Relaxed structures: P-4m2 InGaP2(100) [zincblende (110)] on I4/mmm Sr4P2O(001)

5 cells of InGaP2(100) on 5 of Sr4P2O(001), with [01-1] along [1-10]; the film is strained by +4.9% and −3.6% in the plane and −0.5% along its normal. The learned potential PET-MAD placed the film on the substrate, for up to three pairs of terminations. DFT then relaxed up to 6 Å on each side of the interface, with the rest of the substrate held and the rest of the film rigid, and the same atoms of each slab alone.

The interface (30 Ga, 30 In, 15 O, 90 P and 60 Sr atoms), relaxed in r2SCAN+rVV10:
225
Lattice="4.796 4.796 0 -14.3879 9.592 0 0 0 60.48" pbc="T T F"
Sr 0.003 0.01 7.287
Sr -4.793 4.806 7.287
Sr 0.003 4.805 7.287
Sr -9.589 9.601 7.287
Sr -4.793 9.601 7.287
P -2.405 2.393 7.853
P 2.391 2.393 7.853
P -7.201 7.189 7.853
P -2.405 7.189 7.853
P -7.201 11.985 7.853
O -4.797 4.795 9.879
O -0.001 4.795 9.879
O 4.795 4.795 9.879
O -9.593 9.591 9.879
O -4.797 9.591 9.879
Sr -0.003 2.398 9.999
Sr -2.399 4.796 9.996
Sr 2.397 4.796 9.996
Sr -9.595 7.194 9.999
Sr -4.799 7.194 9.999
Sr -0.003 7.194 9.999
Sr -11.991 9.592 9.996
Sr -7.195 9.592 9.996
Sr -2.399 9.592 9.996
Sr -9.595 11.99 9.999
P -2.398 2.398 12.207
P 2.398 2.398 12.207
P -7.194 7.194 12.207
P -2.398 7.194 12.207
P -7.194 11.99 12.207
Sr 0 0 12.843
Sr -4.796 4.796 12.843
Sr 0 4.796 12.843
Sr -9.592 9.592 12.843
Sr -4.796 9.592 12.843
Sr -2.398 2.398 15.235
Sr 2.398 2.398 15.235
Sr -7.194 7.194 15.235
Sr -2.398 7.194 15.235
Sr -7.194 11.99 15.235
P 0 0 15.871
P -4.796 4.796 15.871
P 0 4.796 15.871
P -9.592 9.592 15.871
P -4.796 9.592 15.871
O -2.398 2.398 18.026
Sr 0 2.398 18.026
O 2.398 2.398 18.026
Sr -7.194 4.796 18.026
Sr -2.398 4.796 18.026
Sr 2.398 4.796 18.026
Sr -9.592 7.194 18.026
O -7.194 7.194 18.026
Sr -4.796 7.194 18.026
O -2.398 7.194 18.026
Sr 0 7.194 18.026
Sr -11.99 9.592 18.026
Sr -7.194 9.592 18.026
Sr -9.592 11.99 18.026
O -7.194 11.99 18.026
P 0 0 20.181
P -4.796 4.796 20.181
P 0 4.796 20.181
P -9.592 9.592 20.181
P -4.796 9.592 20.181
Sr -2.398 2.398 20.817
Sr 2.398 2.398 20.817
Sr -7.194 7.194 20.817
Sr -2.398 7.194 20.817
Sr -7.194 11.99 20.817
Sr 0 0 23.209
Sr -4.796 4.796 23.209
Sr 0 4.796 23.209
Sr -9.592 9.592 23.209
Sr -4.796 9.592 23.209
P -2.398 2.398 23.845
P 2.398 2.398 23.845
P -7.194 7.194 23.845
P -2.398 7.194 23.845
P -7.194 11.99 23.845
O 4.778 4.781 25.71
O -4.746 4.849 25.766
Sr -9.646 7.154 25.812
Sr -7.156 4.815 25.886
Sr -4.84 7.212 25.852
O -4.789 9.573 25.938
Sr -2.361 4.955 25.961
Sr 0.121 7.278 26.043
Sr -7.232 9.514 25.982
O -9.657 9.552 26.025
Sr -9.528 11.958 26.038
Sr 2.439 4.681 26.051
O 0.045 4.82 26.117
Sr -12.061 9.598 26.144
Sr -0.098 2.35 26.174
P -7.181 7.094 27.928
P -2.275 7.479 28.112
P -7.115 11.739 28.058
P -2.543 2.95 28.259
P 2.308 2.445 28.396
Sr -4.706 9.583 28.57
Sr -9.585 8.953 28.736
Sr -0.008 4.836 28.762
Sr -4.834 5.219 28.858
Sr -9.275 12.916 29.84
In 1.391 1.905 30.848
In -2.645 2.656 30.828
In -1.981 7.806 30.756
P -0.945 0.829 31.109
P -4.334 7.223 31.158
P -7.948 8.161 31.184
P -11.581 9.366 31.175
P -0.069 6.341 31.267
In -5.782 9.098 31.835
In -9.358 9.984 32.041
P -2.537 4.262 32.942
P -6.45 4.997 32.865
P 1.383 3.427 32.976
Ga 3.487 4.476 33.115
Ga -4.284 5.941 33.147
Ga -0.347 5.134 33.2
Ga -7.952 6.842 33.172
Ga -11.831 8.121 33.178
P -5.439 11.06 33.245
P -9.251 12.168 33.17
In 1.196 1.866 34.996
In -2.699 2.771 35.023
In -1.745 8.447 35.04
P -4 7.321 35.101
P -7.813 8.299 35.105
P -1.064 0.78 35.175
P -0.142 6.438 35.16
P -11.645 9.382 35.165
In -5.545 9.356 35.201
In -9.356 10.39 35.157
P 1.316 3.326 37.094
Ga 3.506 4.164 37.094
P -2.521 4.285 37.094
Ga -0.331 5.123 37.094
P -6.358 5.244 37.094
Ga -4.167 6.082 37.094
Ga -8.004 7.041 37.094
Ga -11.841 8.001 37.094
P -5.399 10.999 37.094
P -9.235 11.959 37.094
In 1.161 1.755 39.077
In -2.676 2.715 39.077
P 3.7 5.482 39.077
P -0.137 6.441 39.077
P -3.974 7.4 39.077
P -7.811 8.359 39.077
In -1.717 8.47 39.077
P -11.648 9.318 39.077
In -5.554 9.429 39.077
In -9.391 10.388 39.077
P 1.316 3.326 41.06
Ga 3.506 4.164 41.06
P -2.521 4.285 41.06
Ga -0.331 5.123 41.06
P -6.358 5.244 41.06
Ga -4.167 6.082 41.06
Ga -8.004 7.041 41.06
Ga -11.841 8.001 41.06
P -5.399 10.999 41.06
P -9.235 11.959 41.06
In 1.161 1.755 43.043
In -2.676 2.715 43.043
P 3.7 5.482 43.043
P -0.137 6.441 43.043
P -3.974 7.4 43.043
P -7.811 8.359 43.043
In -1.717 8.47 43.043
P -11.648 9.318 43.043
In -5.554 9.429 43.043
In -9.391 10.388 43.043
P 1.316 3.326 45.026
Ga 3.506 4.164 45.026
P -2.521 4.285 45.026
Ga -0.331 5.123 45.026
P -6.358 5.244 45.026
Ga -4.167 6.082 45.026
Ga -8.004 7.041 45.026
Ga -11.841 8.001 45.026
P -5.399 10.999 45.026
P -9.235 11.959 45.026
In 1.161 1.755 47.009
In -2.676 2.715 47.009
P 3.7 5.482 47.009
P -0.137 6.441 47.009
P -3.974 7.4 47.009
P -7.811 8.359 47.009
In -1.717 8.47 47.009
P -11.648 9.318 47.009
In -5.554 9.429 47.009
In -9.391 10.388 47.009
P 1.311 3.302 49.021
Ga 3.508 4.148 48.959
P -2.526 4.262 49.021
Ga -0.329 5.107 48.959
P -6.362 5.221 49.021
Ga -4.166 6.066 48.959
Ga -8.002 7.025 48.959
Ga -11.839 7.985 48.959
P -5.403 10.976 49.021
P -9.24 11.935 49.021
P 3.7 5.501 50.923
P -0.136 6.46 50.923
P -3.973 7.419 50.923
P -7.81 8.379 50.923
P -11.647 9.338 50.923
In 1.158 1.771 51.093
In -2.679 2.731 51.093
In -1.72 8.486 51.093
In -5.557 9.445 51.093
In -9.394 10.404 51.093
Ga 3.452 3.804 52.514
Ga -0.384 4.763 52.514
Ga -4.221 5.723 52.514
Ga -8.058 6.682 52.514
Ga -7.099 12.437 52.514
P 1.292 3.249 53.207
P -2.545 4.208 53.207
P -6.381 5.167 53.207
P -5.422 10.922 53.207
P -9.259 11.881 53.207

The strained slab of P-4m2 InGaP2(100) [zincblende (110)] alone (30 Ga, 30 In and 60 P atoms), relaxed in r2SCAN+rVV10:
120
Lattice="4.796 4.796 0 -14.3879 9.592 0 0 0 35.84" pbc="T T F"
P 3.654 5.321 6.817
P -0.183 6.28 6.817
P -4.019 7.239 6.817
P -7.856 8.198 6.817
P -11.693 9.158 6.817
In 1.1 1.387 7.382
In -2.737 2.346 7.382
In -1.778 8.101 7.382
In -5.614 9.061 7.382
In -9.451 10.02 7.382
P 1.306 3.349 8.925
Ga 3.501 4.195 8.897
P -2.531 4.309 8.925
Ga -0.336 5.154 8.897
P -6.368 5.268 8.925
Ga -4.173 6.113 8.897
Ga -8.01 7.072 8.897
Ga -11.846 8.031 8.897
P -5.409 11.023 8.925
P -9.246 11.982 8.925
In 1.168 1.769 10.945
In -2.669 2.729 10.945
P 3.699 5.481 10.926
P -0.138 6.44 10.926
P -3.974 7.4 10.926
P -7.811 8.359 10.926
In -1.71 8.484 10.945
P -11.648 9.318 10.926
In -5.547 9.443 10.945
In -9.383 10.402 10.945
P 1.31 3.353 12.915
Ga 3.501 4.191 12.914
P -2.527 4.312 12.915
Ga -0.336 5.15 12.914
P -6.363 5.271 12.915
Ga -4.173 6.109 12.914
Ga -8.01 7.068 12.914
Ga -11.847 8.027 12.914
P -5.404 11.026 12.915
P -9.241 11.986 12.915
In 1.155 1.782 14.897
In -2.682 2.741 14.897
P 3.694 5.508 14.897
P -0.143 6.468 14.897
P -3.98 7.427 14.897
P -7.816 8.386 14.897
In -1.722 8.497 14.897
P -11.653 9.345 14.897
In -5.559 9.456 14.897
In -9.396 10.415 14.897
P 1.31 3.353 16.881
Ga 3.501 4.191 16.88
P -2.527 4.312 16.881
Ga -0.336 5.15 16.88
P -6.363 5.271 16.881
Ga -4.173 6.109 16.88
Ga -8.01 7.068 16.88
Ga -11.847 8.027 16.88
P -5.404 11.026 16.881
P -9.241 11.986 16.881
In 1.155 1.782 18.863
In -2.682 2.741 18.863
P 3.694 5.508 18.863
P -0.143 6.468 18.863
P -3.98 7.427 18.863
P -7.816 8.386 18.863
In -1.722 8.497 18.863
P -11.653 9.345 18.863
In -5.559 9.456 18.863
In -9.396 10.415 18.863
P 1.31 3.353 20.847
Ga 3.501 4.191 20.846
P -2.527 4.312 20.847
Ga -0.336 5.15 20.846
P -6.363 5.271 20.847
Ga -4.173 6.109 20.846
Ga -8.01 7.068 20.846
Ga -11.847 8.027 20.846
P -5.404 11.026 20.847
P -9.241 11.986 20.847
In 1.155 1.782 22.829
In -2.682 2.741 22.829
P 3.694 5.508 22.829
P -0.143 6.468 22.829
P -3.98 7.427 22.829
P -7.816 8.386 22.829
In -1.722 8.497 22.829
P -11.653 9.345 22.829
In -5.559 9.456 22.829
In -9.396 10.415 22.829
P 1.306 3.329 24.841
Ga 3.503 4.175 24.779
P -2.531 4.288 24.841
Ga -0.334 5.134 24.779
P -6.368 5.248 24.841
Ga -4.171 6.093 24.779
Ga -8.008 7.052 24.779
Ga -11.845 8.011 24.779
P -5.409 11.003 24.841
P -9.245 11.962 24.841
P 3.695 5.528 26.744
P -0.142 6.487 26.744
P -3.979 7.446 26.744
P -7.816 8.405 26.744
P -11.652 9.365 26.744
In 1.152 1.798 26.914
In -2.685 2.757 26.914
In -1.725 8.513 26.914
In -5.562 9.472 26.914
In -9.399 10.431 26.914
Ga 3.447 3.831 28.334
Ga -0.39 4.79 28.334
Ga -4.227 5.75 28.334
Ga -8.063 6.709 28.334
Ga -7.104 12.464 28.334
P 1.287 3.276 29.028
P -2.55 4.235 29.028
P -6.387 5.194 29.028
P -5.428 10.949 29.028
P -9.264 11.908 29.028

The interface (30 Ga, 30 In, 15 O, 90 P and 60 Sr atoms), relaxed in r2SCAN+rVV10:
225
Lattice="4.796 4.796 0 -14.3879 9.592 0 0 0 60.48" pbc="T T F"
Sr 0.003 0.01 7.245
Sr -4.793 4.806 7.245
Sr 0.003 4.805 7.245
Sr -9.589 9.601 7.245
Sr -4.793 9.601 7.245
P -2.405 2.393 7.811
P 2.391 2.393 7.811
P -7.201 7.189 7.811
P -2.405 7.189 7.811
P -7.201 11.985 7.811
O -4.797 4.795 9.837
O -0.001 4.795 9.837
O 4.795 4.795 9.837
O -9.593 9.591 9.837
O -4.797 9.591 9.837
Sr -0.003 2.398 9.958
Sr -2.399 4.796 9.954
Sr 2.397 4.796 9.954
Sr -9.595 7.194 9.958
Sr -4.799 7.194 9.958
Sr -0.003 7.194 9.958
Sr -11.991 9.592 9.954
Sr -7.195 9.592 9.954
Sr -2.399 9.592 9.954
Sr -9.595 11.99 9.958
P -2.398 2.398 12.165
P 2.398 2.398 12.165
P -7.194 7.194 12.165
P -2.398 7.194 12.165
P -7.194 11.99 12.165
Sr 0 0 12.801
Sr -4.796 4.796 12.801
Sr 0 4.796 12.801
Sr -9.592 9.592 12.801
Sr -4.796 9.592 12.801
Sr -2.398 2.398 15.193
Sr 2.398 2.398 15.193
Sr -7.194 7.194 15.193
Sr -2.398 7.194 15.193
Sr -7.194 11.99 15.193
P 0 0 15.829
P -4.796 4.796 15.829
P 0 4.796 15.829
P -9.592 9.592 15.829
P -4.796 9.592 15.829
O -2.398 2.398 17.984
Sr 0 2.398 17.984
O 2.398 2.398 17.984
Sr -7.194 4.796 17.984
Sr -2.398 4.796 17.984
Sr 2.398 4.796 17.984
Sr -9.592 7.194 17.984
O -7.194 7.194 17.984
Sr -4.796 7.194 17.984
O -2.398 7.194 17.984
Sr 0 7.194 17.984
Sr -11.99 9.592 17.984
Sr -7.194 9.592 17.984
Sr -9.592 11.99 17.984
O -7.194 11.99 17.984
P 0 0 20.139
P -4.796 4.796 20.139
P 0 4.796 20.139
P -9.592 9.592 20.139
P -4.796 9.592 20.139
Sr -2.398 2.398 20.775
Sr 2.398 2.398 20.775
Sr -7.194 7.194 20.775
Sr -2.398 7.194 20.775
Sr -7.194 11.99 20.775
Sr 0 0 23.167
Sr -4.796 4.796 23.167
Sr 0 4.796 23.167
Sr -9.592 9.592 23.167
Sr -4.796 9.592 23.167
P -2.398 2.398 23.803
P 2.398 2.398 23.803
P -7.194 7.194 23.803
P -2.398 7.194 23.803
P -7.194 11.99 23.803
O -14.346 9.612 25.68
O -0.002 4.777 25.84
Sr 2.417 4.82 25.848
Sr -0.026 7.166 25.841
Sr -0.084 2.402 25.878
Sr -2.416 4.745 25.928
Sr -7.208 4.823 25.904
O -4.822 4.773 25.889
Sr -4.727 7.144 26.005
Sr -7.195 9.392 25.952
Sr -9.722 7.168 26.14
O -4.822 9.575 26.127
Sr -11.983 9.8 26.079
Sr -9.458 12.083 26.167
O -9.561 9.626 26.286
P -2.446 2.334 27.924
P -2.313 7.07 27.992
P 2.341 2.708 28.063
P -7.238 7.114 28.118
P -7.401 12.672 28.497
Sr -0.038 4.894 28.621
Sr -4.851 4.492 28.684
Sr -4.372 9.191 28.856
Sr -9.393 9.342 28.881
Sr -0.335 0.483 29.172
Ga 2.545 2.64 30.34
Ga -7.642 12.245 30.846
P 0.314 2.771 31.102
P -5.948 10.528 31.056
P -9.854 11.316 31.089
P -6.949 4.881 31.159
P -3.314 3.861 31.251
Ga -8.618 6.468 31.678
Ga -1.169 4.399 31.899
Ga -4.857 5.428 32.011
P -12.367 8.871 33.023
P 2.97 4.949 33.069
In -2.346 8.122 33.206
In -6.231 9.198 33.202
In -10.185 10.08 33.239
In 0.388 1.285 33.256
In -3.251 2.199 33.279
P -8.483 8.101 33.32
P -0.798 6.094 33.395
P -4.647 7.178 33.445
Ga -7.752 12.482 35.148
P 0.644 2.933 35.207
P -3.216 3.897 35.217
Ga 2.818 3.866 35.172
P -7.035 4.895 35.226
P -6.087 10.692 35.237
P -9.947 11.622 35.234
Ga -1.01 4.692 35.331
Ga -4.831 5.7 35.324
Ga -8.673 6.699 35.262
In 0.48 1.406 37.223
In -3.357 2.366 37.223
P 3.019 5.133 37.223
P -0.818 6.092 37.223
P -4.655 7.051 37.223
P -8.492 8.01 37.223
In -2.398 8.121 37.223
P -12.329 8.97 37.223
In -6.235 9.08 37.223
In -10.072 10.039 37.223
P 0.635 2.977 39.206
Ga 2.825 3.815 39.206
P -3.202 3.936 39.206
Ga -1.012 4.774 39.206
P -7.039 4.895 39.206
Ga -4.848 5.733 39.206
Ga -8.685 6.692 39.206
P -6.08 10.65 39.206
P -9.916 11.61 39.206
Ga -7.726 12.447 39.206
In 0.48 1.406 41.189
In -3.357 2.366 41.189
P 3.019 5.133 41.189
P -0.818 6.092 41.189
P -4.655 7.051 41.189
P -8.492 8.01 41.189
In -2.398 8.121 41.189
P -12.329 8.97 41.189
In -6.235 9.08 41.189
In -10.072 10.039 41.189
P 0.635 2.977 43.172
Ga 2.825 3.815 43.172
P -3.202 3.936 43.172
Ga -1.012 4.774 43.172
P -7.039 4.895 43.172
Ga -4.848 5.733 43.172
Ga -8.685 6.692 43.172
P -6.08 10.65 43.172
P -9.916 11.61 43.172
Ga -7.726 12.447 43.172
In 0.48 1.406 45.155
In -3.357 2.366 45.155
P 3.019 5.133 45.155
P -0.818 6.092 45.155
P -4.655 7.051 45.155
P -8.492 8.01 45.155
In -2.398 8.121 45.155
P -12.329 8.97 45.155
In -6.235 9.08 45.155
In -10.072 10.039 45.155
P 0.635 2.977 47.138
Ga 2.825 3.815 47.138
P -3.202 3.936 47.138
Ga -1.012 4.774 47.138
P -7.039 4.895 47.138
Ga -4.848 5.733 47.138
Ga -8.685 6.692 47.138
P -6.08 10.65 47.138
P -9.916 11.61 47.138
Ga -7.726 12.447 47.138
In 0.495 1.389 49.095
In -3.342 2.348 49.095
P 3.027 5.099 49.128
P -0.81 6.058 49.128
P -4.646 7.017 49.128
P -8.483 7.976 49.128
In -2.383 8.103 49.095
P -12.32 8.935 49.128
In -6.22 9.062 49.095
In -10.056 10.021 49.095
P 0.628 2.959 51.124
Ga 2.815 3.804 51.149
P -3.209 3.918 51.124
Ga -1.022 4.764 51.149
P -7.046 4.878 51.124
Ga -4.859 5.723 51.149
Ga -8.696 6.682 51.149
P -6.087 10.633 51.124
P -9.923 11.592 51.124
Ga -7.737 12.437 51.149
In 0.429 0.998 52.663
In 1.388 6.753 52.663
In -2.449 7.713 52.663
In -6.286 8.672 52.663
In -10.123 9.631 52.663
P 2.982 4.939 53.24
P -0.854 5.898 53.24
P -4.691 6.857 53.24
P -8.528 7.816 53.24
P -12.365 8.776 53.24

The strained slab of P-4m2 InGaP2(100) [zincblende (110)] alone (30 Ga, 30 In and 60 P atoms), relaxed in r2SCAN+rVV10:
120
Lattice="4.796 4.796 0 -14.3879 9.592 0 0 0 35.84" pbc="T T F"
P 0.596 2.889 6.805
P -3.242 3.849 6.806
P -7.081 4.807 6.805
P -6.12 10.561 6.804
P -9.955 11.521 6.805
Ga 2.749 3.434 7.516
Ga -1.089 4.393 7.517
Ga -4.928 5.352 7.516
Ga -8.764 6.312 7.516
Ga -7.803 12.067 7.516
In 0.463 1.419 8.915
In -3.374 2.378 8.915
In -2.416 8.133 8.915
In -6.253 9.092 8.915
In -10.089 10.052 8.915
P 3.003 5.147 9.091
P -0.835 6.106 9.091
P -4.672 7.065 9.091
P -8.508 8.024 9.091
P -12.345 8.984 9.091
P 0.614 2.947 10.989
P -3.223 3.906 10.989
P -7.06 4.865 10.989
P -6.1 10.62 10.989
P -9.937 11.579 10.989
Ga 2.814 3.791 11.057
Ga -1.023 4.75 11.058
Ga -4.861 5.709 11.058
Ga -8.697 6.669 11.058
Ga -7.737 12.424 11.057
In 0.466 1.4 13.007
In -3.371 2.359 13.007
P 3.005 5.126 13.006
P -0.832 6.086 13.006
P -4.669 7.045 13.006
P -8.506 8.004 13.006
In -2.412 8.114 13.007
P -12.342 8.963 13.006
In -6.249 9.074 13.007
In -10.085 10.033 13.007
P 0.621 2.971 14.99
Ga 2.811 3.808 14.989
P -3.216 3.93 14.99
Ga -1.026 4.768 14.989
P -7.053 4.889 14.99
Ga -4.862 5.727 14.989
Ga -8.699 6.686 14.989
P -6.094 10.644 14.99
P -9.93 11.603 14.99
Ga -7.74 12.441 14.989
In 0.466 1.4 16.973
In -3.371 2.359 16.973
P 3.005 5.126 16.972
P -0.832 6.086 16.972
P -4.669 7.045 16.972
P -8.506 8.004 16.972
In -2.412 8.114 16.973
P -12.342 8.963 16.972
In -6.249 9.074 16.973
In -10.085 10.033 16.973
P 0.621 2.971 18.956
Ga 2.811 3.808 18.955
P -3.216 3.93 18.956
Ga -1.026 4.768 18.955
P -7.053 4.889 18.956
Ga -4.862 5.727 18.955
Ga -8.699 6.686 18.955
P -6.094 10.644 18.956
P -9.93 11.603 18.956
Ga -7.74 12.441 18.955
In 0.466 1.4 20.939
In -3.371 2.359 20.939
P 3.005 5.126 20.938
P -0.832 6.086 20.938
P -4.669 7.045 20.938
P -8.506 8.004 20.938
In -2.412 8.114 20.939
P -12.342 8.963 20.938
In -6.249 9.074 20.939
In -10.085 10.033 20.939
P 0.621 2.971 22.922
Ga 2.811 3.808 22.922
P -3.216 3.93 22.922
Ga -1.026 4.768 22.922
P -7.053 4.889 22.922
Ga -4.862 5.727 22.922
Ga -8.699 6.686 22.922
P -6.094 10.644 22.922
P -9.93 11.603 22.922
Ga -7.74 12.441 22.922
In 0.481 1.383 24.879
In -3.356 2.342 24.879
P 3.013 5.093 24.911
P -0.824 6.052 24.911
P -4.66 7.011 24.911
P -8.497 7.97 24.911
In -2.397 8.097 24.879
P -12.334 8.929 24.911
In -6.234 9.056 24.879
In -10.07 10.015 24.879
P 0.614 2.953 26.907
Ga 2.801 3.798 26.933
P -3.223 3.912 26.907
Ga -1.036 4.757 26.933
P -7.06 4.871 26.907
Ga -4.873 5.717 26.933
Ga -8.71 6.676 26.933
P -6.101 10.626 26.907
P -9.937 11.586 26.907
Ga -7.751 12.431 26.933
In 0.415 0.992 28.446
In 1.374 6.747 28.446
In -2.463 7.706 28.446
In -6.3 8.665 28.446
In -10.137 9.625 28.446
P 2.969 4.933 29.023
P -0.868 5.892 29.023
P -4.705 6.851 29.023
P -8.542 7.81 29.023
P -12.379 8.769 29.023
